Relaxed structures from a DFT study of an O vacancy holding one H in amorphous In-Ga-Zn oxide (In:Ga:Zn = 4:2:3)

They can include metastable forms and reference structures, such as a clean host or a free molecule. Learned potentials proposed many of the starting structures, and made any amorphous part.

A periodic cell (Ga16HIn32O95Zn24, charge -1), relaxed in HSE06:
168
Lattice="12.9054 0 0 0 12.9054 0 0 0 12.9054" pbc="T T T"
O 11.2 4.035 0.045
O 9.489 1.585 0.086
Ga 11.424 5.858 0.055
O 11.097 8.902 0.052
O 11.703 11.893 0.072
O 0.265 6.54 0.436
O 8.365 10.311 0.391
O 2.589 4.315 0.64
In 9.002 8.2 0.707
In 0.24 8.701 0.743
In 11.312 0.9 0.832
In 6.226 10.559 0.815
O 6.652 1.105 0.876
O 5.249 6.375 0.929
O 0.547 1.271 1.061
Zn 6.292 3.018 1.143
O 10.172 6.493 1.205
O 2.292 8.967 1.25
O 3.437 1.828 1.328
In 10.616 10.627 1.332
Ga 3.123 0.006 1.361
Zn 8.336 0.558 1.546
Zn 1.65 2.877 1.537
O 8.053 3.812 1.502
O 4.641 11.907 1.472
H 5.659 9.069 1.694
Zn 4.025 5.149 1.905
O 9.932 12.469 2.034
In 6.79 7.337 2.057
O 12.573 10.143 2.14
O 5.255 3.797 2.619
Zn 0.858 6.084 2.609
O 9.623 9.224 2.607
O 6.996 11.357 2.754
O 12.107 5.268 2.86
O 2.744 6.201 2.897
O 11.523 1.664 2.993
Zn 2.511 8.293 2.996
Zn 4.252 2.164 3.135
Ga 8.484 3.277 3.134
O 2.386 12.78 3.063
Ga 5.377 12.085 3.183
In 0.577 0.851 3.33
In 10.201 6.15 3.262
O 8.584 1.421 3.412
O 1.163 2.971 3.421
O 8.155 6.395 3.484
O 0.569 7.852 3.544
In 8.144 9.953 3.817
O 5.491 0.84 3.902
In 11.981 3.515 3.875
Ga 12.857 10.36 3.893
In 10.248 0.161 4.003
O 9.903 4.079 4.006
O 6.433 8.642 3.965
O 12.231 12.12 4.11
O 4.21 11.113 4.203
O 7.294 3.388 4.603
O 5.41 5.939 4.59
Zn 7.104 1.38 4.708
Ga 5.51 4.115 4.732
O 3.894 3.135 4.797
Zn 3.523 6.369 4.758
O 3.258 8.329 4.785
Ga 2.746 12.177 4.845
O 9.118 11.47 4.97
Ga 12.499 7.698 5.079
O 11.799 9.415 5.069
O 1.4 10.769 5.13
O 11.049 6.581 5.226
In 7.171 7.04 5.183
In 4.984 9.484 5.213
O 1.35 0.785 5.347
In 1.974 3.423 5.478
Zn 8.879 4.017 5.73
O 12.811 3.607 5.78
O 8.537 8.725 5.78
O 10.903 0.698 5.917
O 2.424 5.436 6.029
In 12.675 12.458 6.228
In 10.156 10.029 6.25
O 6.381 10.801 6.34
O 8.321 5.698 6.435
O 3.535 12.647 6.437
In 2.158 9.277 6.457
Zn 7.881 12.027 6.503
O 7.971 1.099 6.632
O 0.693 7.733 6.626
O 5.852 3.973 6.668
O 10.018 3.173 7.011
In 9.946 6.751 7.04
O 6.297 7.563 7.066
O 4.029 9.73 7.054
Ga 9.829 1.375 7.201
Zn 2.375 1.005 7.309
Ga 1.672 6.295 7.448
O 11.578 11.072 7.419
Zn 4.758 11.52 7.364
Zn 6.958 2.524 7.582
O 2.54 2.978 7.627
In 11.921 3.82 7.602
In 7.277 9.334 7.611
O 10.59 8.486 7.688
O 8.77 10.843 7.794
Zn 4.362 3.572 7.883
In 6.7 5.622 7.918
O 0.71 0.041 7.974
O 0.581 5.15 8.393
In 12.289 9.279 8.444
O 1.354 9.902 8.388
O 10.864 5.483 8.536
O 2.796 7.112 8.655
O 10.391 0.701 8.819
O 5.475 2.149 8.829
O 7.783 3.881 8.797
Zn 10.217 11.499 8.99
O 8.172 6.683 9.136
O 5.376 11.959 9.129
O 2.943 0.632 9.211
O 12.623 2.652 9.17
O 5.212 4.891 9.188
In 1.931 11.749 9.326
Zn 12.366 0.733 9.361
Ga 4.698 0.67 9.616
In 1.631 3.287 9.589
O 0.048 7.681 9.726
O 6.856 9.452 9.739
Ga 12.301 5.982 9.754
In 9.255 5.008 9.962
Zn 3.926 6.074 9.954
In 1.995 8.524 10.061
O 11.239 10.013 10.101
In 6.494 3.378 10.413
Ga 7.348 7.749 10.402
O 3.129 10.353 10.381
O 10.175 3.218 10.52
Zn 5.169 10.539 10.482
O 0.442 12.402 10.638
O 2.961 4.422 10.707
O 9.419 12.047 10.691
In 9.517 1.196 10.85
O 7.454 1.547 10.87
O 0.153 4.687 10.974
O 10.918 6.348 11.142
O 5.906 6.939 11.149
Zn 10.768 8.364 11.063
In 8.212 10.565 11.236
Ga 11.837 3.271 11.335
O 4.736 1.134 11.418
O 8.763 8.447 11.371
O 1.791 2.129 11.454
O 2.958 7.158 11.463
Zn 12.308 10.906 11.475
O 7.987 4.656 11.626
O 11.993 1.475 11.666
O 0.918 9.544 11.797
O 6.463 11.664 11.847
Ga 0.883 0.645 12.109
Ga 6.39 0.598 12.055
In 1.757 5.568 12.126
In 3.607 2.815 12.205
O 5.512 3.705 12.301
O 4.77 9.625 12.303
Zn 6.424 5.521 12.445
Zn 4.608 7.718 12.492
In 2.776 10.292 12.573
O 2.211 12.286 12.825
Zn 9.228 3.597 12.876

A periodic cell (Ga16HIn32O95Zn24, charge +1), relaxed in r2SCAN:
168
Lattice="12.9054 0 0 0 12.9054 0 0 0 12.9054" pbc="T T T"
Ga 11.386 5.849 0.044
O 11.222 9.096 0.029
O 2.175 12.254 0.031
O 9.399 1.645 0.111
O 11.118 4.03 0.059
O 12.02 12.081 0.132
O 8.29 10.378 0.324
O 0.239 6.524 0.439
Zn 3.881 7.649 0.351
O 2.599 4.31 0.682
In 9.131 8.411 0.676
In 6.239 10.641 0.715
O 6.59 1.012 0.844
In 0.333 8.631 0.781
In 11.264 1.093 0.89
O 5.171 6.354 1.037
O 10.13 6.614 1.15
O 0.524 1.325 1.181
Zn 6.261 2.942 1.153
O 2.474 8.726 1.28
Ga 3.095 0.017 1.439
O 3.443 1.818 1.404
In 10.924 10.763 1.41
Zn 8.32 0.557 1.501
O 7.973 3.848 1.499
O 4.547 11.78 1.482
Zn 1.622 2.913 1.566
Zn 4.017 5.036 2.025
In 6.824 7.353 2.02
O 9.967 12.508 1.984
O 12.839 10.169 2.167
O 9.731 9.356 2.546
Zn 0.863 5.973 2.648
O 6.955 11.261 2.644
O 5.271 3.712 2.667
O 12.058 5.254 2.763
O 11.465 1.729 3.041
O 2.739 6.137 2.962
Ga 8.434 3.299 3.132
Zn 2.481 8.211 3.144
Zn 4.22 2.106 3.229
In 10.214 6.179 3.218
Ga 5.373 11.993 3.184
O 2.403 12.822 3.176
In 0.568 0.938 3.398
O 8.52 1.422 3.361
O 1.127 3.078 3.437
O 8.167 6.421 3.386
O 0.568 7.778 3.534
O 6.402 8.649 3.828
In 8.174 9.96 3.774
O 5.479 0.745 3.912
In 11.925 3.576 3.936
In 10.217 0.211 3.994
O 9.842 4.125 4.01
Ga 0.024 10.427 3.951
O 12.247 12.164 4.122
O 4.253 10.949 4.19
O 5.416 5.944 4.537
O 7.277 3.379 4.645
Zn 7.074 1.37 4.708
Ga 5.494 4.112 4.738
O 3.876 3.131 4.844
Zn 3.536 6.308 4.835
Ga 2.851 12.02 4.803
O 3.244 8.274 4.915
O 9.098 11.513 4.93
O 11.809 9.444 5.023
In 7.192 7.046 5.1
Ga 12.498 7.723 5.079
O 11.039 6.614 5.191
O 1.441 10.786 5.197
In 5.038 9.343 5.318
O 1.183 1.085 5.455
In 1.909 3.404 5.506
O 8.545 8.772 5.689
O 12.757 3.799 5.814
Zn 8.862 4.039 5.757
O 10.839 0.733 5.924
O 2.442 5.427 6.117
In 10.178 10.085 6.218
O 6.414 10.84 6.271
In 12.647 12.576 6.266
O 3.518 12.714 6.341
O 8.292 5.753 6.408
Zn 7.89 12.096 6.482
O 7.931 1.16 6.645
In 2.192 9.281 6.584
O 5.799 4.078 6.681
O 0.642 7.805 6.678
O 6.228 7.695 6.92
In 9.964 6.768 7.025
O 10.001 3.228 7.054
O 4.059 9.827 7.122
Zn 2.338 1.029 7.217
Ga 9.79 1.431 7.222
Zn 4.811 11.631 7.218
O 11.607 11.105 7.405
Ga 1.611 6.313 7.472
Zn 6.932 2.62 7.566
O 2.519 2.988 7.63
In 7.337 9.383 7.555
In 11.927 3.848 7.681
O 10.563 8.541 7.678
O 8.794 10.915 7.782
Zn 4.29 3.705 7.867
In 6.639 5.722 7.879
O 0.742 0.045 8.021
O 0.48 5.255 8.416
In 12.31 9.302 8.424
O 1.406 9.925 8.527
O 10.802 5.533 8.562
O 2.714 7.163 8.704
O 10.391 0.731 8.819
O 5.43 2.3 8.82
O 7.732 3.986 8.787
Zn 10.264 11.549 8.99
O 5.369 12.135 8.975
O 8.132 6.787 9.062
O 2.888 0.801 9.235
O 5.181 5.046 9.235
O 12.633 2.643 9.258
Zn 12.339 0.706 9.402
In 1.984 11.8 9.401
Ga 4.684 0.803 9.563
In 1.763 2.834 9.652
O 6.873 9.538 9.705
Ga 12.263 6.026 9.778
O 12.862 7.765 9.869
In 9.214 5.08 9.964
Zn 3.717 5.994 9.952
O 11.284 10.092 10.096
In 1.98 8.542 10.182
Zn 5.229 10.675 10.247
In 6.457 3.463 10.419
Ga 7.489 7.867 10.364
O 10.122 3.277 10.513
O 3.302 10.41 10.496
O 2.902 4.275 10.694
O 9.517 12.101 10.744
O 0.444 12.398 10.661
O 7.428 1.589 10.829
In 9.519 1.258 10.862
O 0.045 4.741 11.027
Zn 10.906 8.397 11.03
O 10.84 6.388 11.16
In 8.242 10.646 11.169
Ga 11.806 3.287 11.306
O 6.047 7.188 11.296
O 8.88 8.546 11.344
O 4.699 1.137 11.393
O 2.932 7.072 11.545
Zn 12.325 10.898 11.522
O 1.718 2.013 11.638
O 7.89 4.783 11.629
O 11.894 1.492 11.694
H 5.629 7.959 11.746
O 6.358 11.655 11.699
O 1.056 9.581 11.897
Ga 6.368 0.614 11.983
In 1.684 5.447 12.112
Ga 0.729 0.507 12.277
In 3.579 2.765 12.278
O 5.479 3.719 12.341
Zn 6.298 5.551 12.517
O 4.841 9.338 12.722
In 2.934 10.35 12.665
Zn 9.146 3.666 12.866

A periodic cell (Ga16HIn32O95Zn24, charge +1), relaxed in HSE06:
168
Lattice="12.9054 0 0 0 12.9054 0 0 0 12.9054" pbc="T T T"
Ga 11.373 5.885 0.045
O 11.203 9.101 0.034
O 9.434 1.643 0.092
O 11.113 4.07 0.052
O 11.998 12.065 0.13
Zn 3.882 7.669 0.331
O 8.221 10.362 0.337
O 0.234 6.533 0.446
O 2.575 4.318 0.677
In 9.109 8.419 0.706
In 0.32 8.64 0.74
In 6.199 10.662 0.736
O 6.611 1.039 0.833
In 11.278 1.061 0.877
O 5.18 6.383 1.043
O 0.523 1.323 1.162
Zn 6.269 2.968 1.153
O 10.159 6.644 1.195
O 2.452 8.738 1.249
Ga 3.087 0.035 1.405
O 3.449 1.835 1.386
In 10.929 10.762 1.42
Zn 8.343 0.601 1.489
O 7.998 3.829 1.522
O 4.547 11.822 1.475
Zn 1.636 2.9 1.592
Zn 4.015 5.062 2.01
O 9.969 12.51 1.974
In 6.843 7.332 2.061
O 12.827 10.131 2.155
O 9.702 9.404 2.536
Zn 0.847 6.012 2.634
O 5.274 3.743 2.663
O 6.868 11.219 2.69
O 12.076 5.224 2.818
O 11.482 1.709 3.036
O 2.732 6.148 2.962
Zn 2.453 8.224 3.118
O 2.381 12.81 3.106
Zn 4.238 2.136 3.215
Ga 8.458 3.286 3.15
In 10.225 6.143 3.244
Ga 5.311 12.031 3.198
In 0.551 0.882 3.356
O 8.543 1.417 3.371
O 8.19 6.436 3.443
O 1.151 3.006 3.479
O 0.557 7.786 3.556
In 8.154 9.97 3.774
O 5.49 0.784 3.899
O 6.384 8.64 3.85
Ga 0.003 10.389 3.939
In 10.224 0.189 3.987
In 11.954 3.534 3.952
O 9.872 4.098 4.021
O 12.211 12.12 4.074
O 4.159 11.063 4.224
O 7.293 3.381 4.646
O 5.437 5.951 4.572
Zn 7.089 1.375 4.708
O 3.892 3.164 4.839
Ga 5.52 4.127 4.752
Zn 3.561 6.363 4.82
O 3.249 8.317 4.87
O 9.099 11.509 4.926
Ga 2.718 12.171 4.856
O 11.774 9.422 5.007
In 7.192 7.069 5.146
Ga 12.493 7.722 5.099
O 11.062 6.581 5.219
In 4.997 9.45 5.226
O 1.399 10.77 5.196
O 1.295 0.767 5.366
In 1.966 3.504 5.499
O 8.511 8.804 5.669
O 12.807 3.636 5.833
Zn 8.882 4.045 5.763
O 10.875 0.706 5.911
O 2.434 5.49 6.1
In 10.157 10.054 6.212
In 12.646 12.487 6.243
O 6.403 10.847 6.269
O 8.319 5.753 6.427
O 3.537 12.72 6.399
Zn 7.905 12.079 6.477
O 7.958 1.149 6.644
In 2.199 9.311 6.551
O 5.831 4.062 6.693
O 0.665 7.831 6.67
O 10.043 3.21 7.036
O 6.295 7.641 7.006
In 9.994 6.729 7.051
O 4.079 9.785 7.086
Zn 2.329 1.033 7.227
Ga 9.825 1.415 7.201
Zn 4.8 11.604 7.236
O 11.589 11.071 7.389
Ga 1.612 6.349 7.478
In 7.293 9.389 7.548
Zn 6.945 2.591 7.588
O 2.532 2.992 7.608
O 10.587 8.51 7.649
In 11.952 3.838 7.682
O 8.782 10.877 7.772
Zn 4.324 3.682 7.878
In 6.674 5.697 7.91
O 0.727 0.04 7.994
O 0.459 5.284 8.376
In 12.308 9.302 8.421
O 1.402 9.932 8.506
O 10.804 5.5 8.583
O 2.719 7.159 8.718
O 10.391 0.717 8.812
O 5.437 2.279 8.834
O 7.745 3.96 8.806
Zn 10.231 11.53 8.987
O 5.329 12.125 9.001
O 8.154 6.744 9.122
O 12.667 2.646 9.24
O 2.865 0.807 9.252
O 5.199 5.03 9.251
Zn 12.34 0.718 9.369
In 1.96 11.804 9.387
Ga 4.662 0.798 9.573
In 1.779 2.826 9.649
O 6.875 9.538 9.711
Ga 12.261 6.032 9.773
O 12.876 7.764 9.836
Zn 3.722 5.985 9.95
In 9.219 5.052 9.984
O 11.284 10.094 10.083
In 1.977 8.544 10.163
Zn 5.215 10.67 10.273
In 6.461 3.454 10.429
Ga 7.503 7.875 10.364
O 10.139 3.257 10.514
O 3.271 10.407 10.483
O 0.438 12.415 10.649
O 2.89 4.278 10.686
O 9.466 12.101 10.727
In 9.509 1.252 10.85
O 7.431 1.594 10.842
O 0.045 4.749 11.015
Zn 10.873 8.42 11.039
O 10.852 6.411 11.164
In 8.207 10.655 11.201
Ga 11.806 3.301 11.331
O 6.063 7.209 11.309
O 4.702 1.171 11.392
O 8.866 8.569 11.367
O 2.91 7.069 11.543
Zn 12.322 10.915 11.507
O 1.744 2.029 11.63
O 7.897 4.761 11.637
O 11.927 1.512 11.71
O 6.339 11.67 11.716
H 5.651 7.975 11.759
O 1.041 9.579 11.872
Ga 6.359 0.625 11.986
In 1.674 5.448 12.106
Ga 0.746 0.54 12.249
In 3.581 2.792 12.279
O 5.475 3.739 12.336
Zn 6.301 5.569 12.506
In 2.901 10.354 12.641
O 4.814 9.373 12.716
Zn 9.154 3.66 12.876
O 2.181 12.264 12.9

A periodic cell (Ga16HIn32O95Zn24, charge +1), relaxed in r2SCAN:
168
Lattice="12.9054 0 0 0 12.9054 0 0 0 12.9054" pbc="T T T"
O 11.168 3.954 0.047
Ga 11.466 5.765 0.023
O 11.168 9.063 0.035
O 9.388 1.636 0.099
O 12.016 12.072 0.119
O 7.598 9.775 0.181
O 0.278 6.481 0.469
O 2.598 4.323 0.69
In 9.238 8.222 0.672
In 5.994 11.013 0.719
O 6.576 1.06 0.839
In 0.304 8.585 0.795
In 11.257 1.089 0.869
O 5.216 6.397 0.985
O 0.511 1.333 1.161
Zn 6.284 3.012 1.159
O 10.269 6.505 1.22
O 2.382 8.816 1.25
O 3.388 1.843 1.433
In 10.969 10.776 1.411
Ga 2.954 0.056 1.451
Zn 8.3 0.624 1.519
O 8.028 3.849 1.524
Zn 1.595 2.94 1.592
O 4.449 11.937 1.644
O 9.912 12.491 1.939
Zn 4.032 5.14 1.953
In 6.886 7.209 2.048
O 12.802 10.131 2.172
O 9.571 9.483 2.367
O 5.282 3.792 2.645
O 6.878 11.367 2.646
Zn 0.883 5.973 2.662
O 12.127 5.165 2.85
O 11.441 1.684 3.028
O 2.747 6.143 2.97
Zn 2.504 8.228 3.041
O 2.262 12.682 3.13
Zn 4.24 2.186 3.184
Ga 8.458 3.287 3.158
In 10.273 6.067 3.281
Ga 5.305 12.085 3.319
In 0.513 0.86 3.364
O 8.51 1.412 3.382
O 1.14 2.974 3.489
O 8.236 6.379 3.461
O 0.556 7.776 3.53
In 8.096 10.003 3.726
O 6.385 8.649 3.776
In 10.187 0.17 3.983
O 5.456 0.849 3.988
In 11.952 3.483 3.998
Ga 12.897 10.367 3.957
O 9.882 4.05 4.064
O 12.165 12.095 4.087
O 4.173 11.071 4.313
O 5.445 5.978 4.54
O 7.294 3.397 4.648
Ga 5.521 4.147 4.732
Zn 7.084 1.395 4.758
O 3.897 3.178 4.824
Zn 3.557 6.356 4.804
O 3.232 8.309 4.836
O 9.042 11.515 4.927
Ga 2.683 12.139 4.904
O 11.714 9.383 4.973
In 7.211 7.083 5.124
Ga 12.488 7.696 5.072
O 11.075 6.532 5.248
O 1.352 10.751 5.239
In 5.007 9.393 5.251
O 1.305 0.768 5.379
In 1.964 3.482 5.488
O 8.48 8.822 5.633
Zn 8.864 4.022 5.796
O 10.859 0.716 5.909
O 12.804 3.576 5.877
O 2.396 5.489 6.056
In 10.114 10.06 6.201
In 12.632 12.478 6.248
O 6.373 10.841 6.307
O 8.308 5.745 6.416
Zn 7.855 12.077 6.502
O 3.45 12.609 6.515
In 2.197 9.256 6.552
O 7.944 1.141 6.657
O 5.822 4.061 6.672
O 0.606 7.806 6.675
O 6.259 7.652 6.962
O 10.015 3.192 7.079
In 9.978 6.723 7.069
O 4.085 9.699 7.122
Zn 2.309 1.05 7.238
Ga 9.81 1.39 7.22
Zn 4.763 11.518 7.332
O 11.55 11.071 7.377
Ga 1.583 6.318 7.456
Zn 6.945 2.598 7.58
O 2.524 2.998 7.597
In 7.27 9.371 7.594
In 11.933 3.813 7.714
O 10.502 8.531 7.67
Zn 4.318 3.658 7.847
O 8.742 10.894 7.824
In 6.663 5.709 7.889
O 0.686 0.084 8.002
O 0.493 5.226 8.412
In 12.281 9.277 8.367
O 1.359 9.936 8.449
O 10.823 5.502 8.586
O 2.701 7.172 8.649
O 10.37 0.669 8.834
O 5.43 2.239 8.804
O 7.737 3.973 8.78
Zn 10.236 11.506 9.021
O 8.145 6.76 9.103
O 5.251 12.028 9.116
O 5.171 5.001 9.2
O 2.846 0.839 9.267
O 12.656 2.647 9.313
In 1.95 11.809 9.338
Zn 12.324 0.704 9.402
Ga 4.648 0.768 9.582
In 1.798 2.853 9.657
O 6.797 9.493 9.747
Ga 12.28 6.005 9.792
O 12.837 7.752 9.814
Zn 3.737 6.014 9.886
In 9.226 5.05 9.978
In 1.939 8.557 10.116
O 11.277 10.083 10.058
In 6.433 3.483 10.396
Ga 7.413 7.792 10.426
Zn 5.109 10.581 10.45
O 10.176 3.251 10.467
O 3.141 10.395 10.463
O 0.431 12.393 10.639
O 2.927 4.298 10.695
O 7.473 1.646 10.774
O 9.493 12.045 10.846
In 9.542 1.239 10.859
Zn 10.898 8.389 10.997
O 0.075 4.769 11.067
In 8.146 10.603 11.061
O 10.859 6.374 11.189
Ga 11.86 3.258 11.262
O 8.89 8.546 11.311
O 4.711 1.189 11.395
O 2.971 7.121 11.438
O 6.039 7.106 11.359
Zn 12.308 10.899 11.488
O 1.702 2.051 11.649
O 7.958 4.7 11.645
O 11.879 1.458 11.673
O 6.464 11.801 11.722
O 0.912 9.526 11.854
Ga 6.415 0.747 11.952
In 1.759 5.509 12.116
Ga 0.724 0.525 12.238
In 3.574 2.788 12.3
O 5.495 3.719 12.338
Zn 6.388 5.537 12.484
Zn 4.536 7.728 12.549
O 4.762 9.675 12.52
In 2.732 10.302 12.665
H 7.061 9.024 12.775
Zn 9.186 3.646 12.87
O 2.161 12.282 12.882

A periodic cell (Ga16HIn32O95Zn24, charge +1), relaxed in HSE06:
168
Lattice="12.9054 0 0 0 12.9054 0 0 0 12.9054" pbc="T T T"
O 11.169 3.988 0.036
Ga 11.462 5.794 0.02
O 11.152 9.059 0.041
O 9.432 1.631 0.087
O 11.977 12.055 0.113
O 7.56 9.764 0.168
O 0.279 6.494 0.462
O 2.588 4.328 0.678
In 9.226 8.218 0.686
In 5.962 10.977 0.725
O 6.603 1.087 0.838
In 0.285 8.598 0.784
In 11.28 1.06 0.867
O 5.241 6.413 0.998
O 0.519 1.319 1.162
Zn 6.291 3.032 1.162
O 10.291 6.528 1.242
O 2.342 8.852 1.25
Ga 2.951 0.067 1.448
O 3.392 1.851 1.43
In 10.948 10.773 1.407
Zn 8.33 0.662 1.513
O 8.048 3.832 1.537
Zn 1.609 2.93 1.604
O 4.466 11.982 1.63
Zn 4.037 5.158 1.946
O 9.926 12.5 1.949
In 6.914 7.207 2.062
O 12.761 10.119 2.174
O 9.542 9.508 2.348
O 5.281 3.803 2.649
Zn 0.871 5.995 2.647
O 6.846 11.325 2.645
O 12.131 5.157 2.872
O 11.463 1.679 3.034
O 2.744 6.149 2.967
Zn 2.486 8.228 3.03
O 2.27 12.707 3.13
Zn 4.254 2.196 3.192
Ga 8.471 3.288 3.174
In 10.277 6.055 3.288
Ga 5.306 12.108 3.304
In 0.518 0.859 3.375
O 8.532 1.418 3.392
O 1.152 2.962 3.503
O 8.247 6.385 3.489
O 0.546 7.778 3.529
In 8.09 10.001 3.725
O 6.387 8.638 3.792
In 10.197 0.167 3.982
O 5.475 0.858 3.988
In 11.969 3.476 4
Ga 12.88 10.369 3.952
O 9.899 4.045 4.069
O 12.168 12.098 4.093
O 4.173 11.095 4.293
O 5.455 5.976 4.582
O 7.305 3.403 4.653
Zn 7.101 1.406 4.76
O 3.901 3.195 4.832
Ga 5.53 4.151 4.751
Zn 3.561 6.372 4.797
O 3.241 8.324 4.815
O 9.048 11.509 4.913
Ga 2.668 12.132 4.899
O 11.705 9.382 4.964
In 7.217 7.087 5.146
Ga 12.486 7.703 5.07
O 11.078 6.538 5.246
In 4.997 9.424 5.21
O 1.357 10.728 5.207
O 1.285 0.731 5.383
In 1.976 3.511 5.496
O 8.466 8.84 5.618
Zn 8.884 4.034 5.8
O 10.847 0.703 5.911
O 12.818 3.573 5.875
O 2.408 5.498 6.064
In 10.109 10.042 6.192
O 6.365 10.841 6.309
In 12.612 12.477 6.252
O 8.329 5.752 6.435
In 2.197 9.263 6.529
Zn 7.87 12.059 6.49
O 3.434 12.593 6.508
O 0.63 7.812 6.648
O 7.952 1.13 6.667
O 5.843 4.045 6.687
O 6.307 7.627 7.004
O 10.041 3.185 7.075
In 10.007 6.704 7.074
O 4.086 9.684 7.082
Zn 2.294 1.034 7.231
Ga 9.814 1.39 7.224
Zn 4.749 11.508 7.328
Ga 1.58 6.332 7.45
O 11.539 11.059 7.356
Zn 6.94 2.573 7.603
O 2.533 2.986 7.596
O 10.53 8.513 7.641
In 7.251 9.377 7.585
In 11.952 3.813 7.71
O 8.74 10.865 7.807
Zn 4.334 3.646 7.856
In 6.686 5.691 7.907
O 0.671 0.067 8.003
O 0.468 5.254 8.386
In 12.276 9.294 8.369
O 1.355 9.934 8.431
O 10.816 5.484 8.595
O 2.694 7.166 8.657
O 10.37 0.667 8.838
O 5.428 2.226 8.826
O 7.742 3.951 8.795
Zn 10.209 11.5 9.014
O 8.149 6.725 9.143
O 5.22 12.021 9.121
O 5.187 4.997 9.209
O 2.835 0.82 9.265
O 12.679 2.656 9.299
In 1.928 11.8 9.334
Zn 12.326 0.72 9.408
Ga 4.632 0.761 9.596
In 1.811 2.832 9.655
O 6.801 9.493 9.742
Ga 12.273 6.015 9.786
O 12.839 7.758 9.786
Zn 3.728 5.998 9.876
In 9.227 5.024 9.981
O 11.275 10.094 10.049
In 1.929 8.548 10.105
In 6.44 3.472 10.404
Ga 7.423 7.799 10.425
O 10.183 3.233 10.473
O 3.111 10.385 10.454
Zn 5.087 10.577 10.451
O 0.438 12.402 10.645
O 2.913 4.291 10.685
O 7.467 1.641 10.795
O 9.436 12.047 10.818
In 9.526 1.234 10.856
Zn 10.879 8.408 11.003
O 0.074 4.777 11.055
In 8.11 10.605 11.08
O 10.868 6.391 11.188
Ga 11.858 3.271 11.276
O 8.88 8.568 11.319
O 4.708 1.201 11.4
O 2.957 7.111 11.437
O 6.059 7.128 11.377
Zn 12.311 10.908 11.481
O 1.739 2.05 11.643
O 7.964 4.682 11.642
O 11.921 1.476 11.686
O 6.439 11.799 11.746
O 0.897 9.516 11.842
Ga 6.4 0.743 11.968
In 1.75 5.504 12.107
Ga 0.75 0.548 12.227
In 3.583 2.805 12.304
O 5.496 3.73 12.331
Zn 6.4 5.548 12.475
Zn 4.536 7.721 12.54
O 4.718 9.677 12.523
In 2.699 10.301 12.649
H 7.054 8.993 12.776
Zn 9.199 3.641 12.878
O 2.153 12.275 12.892
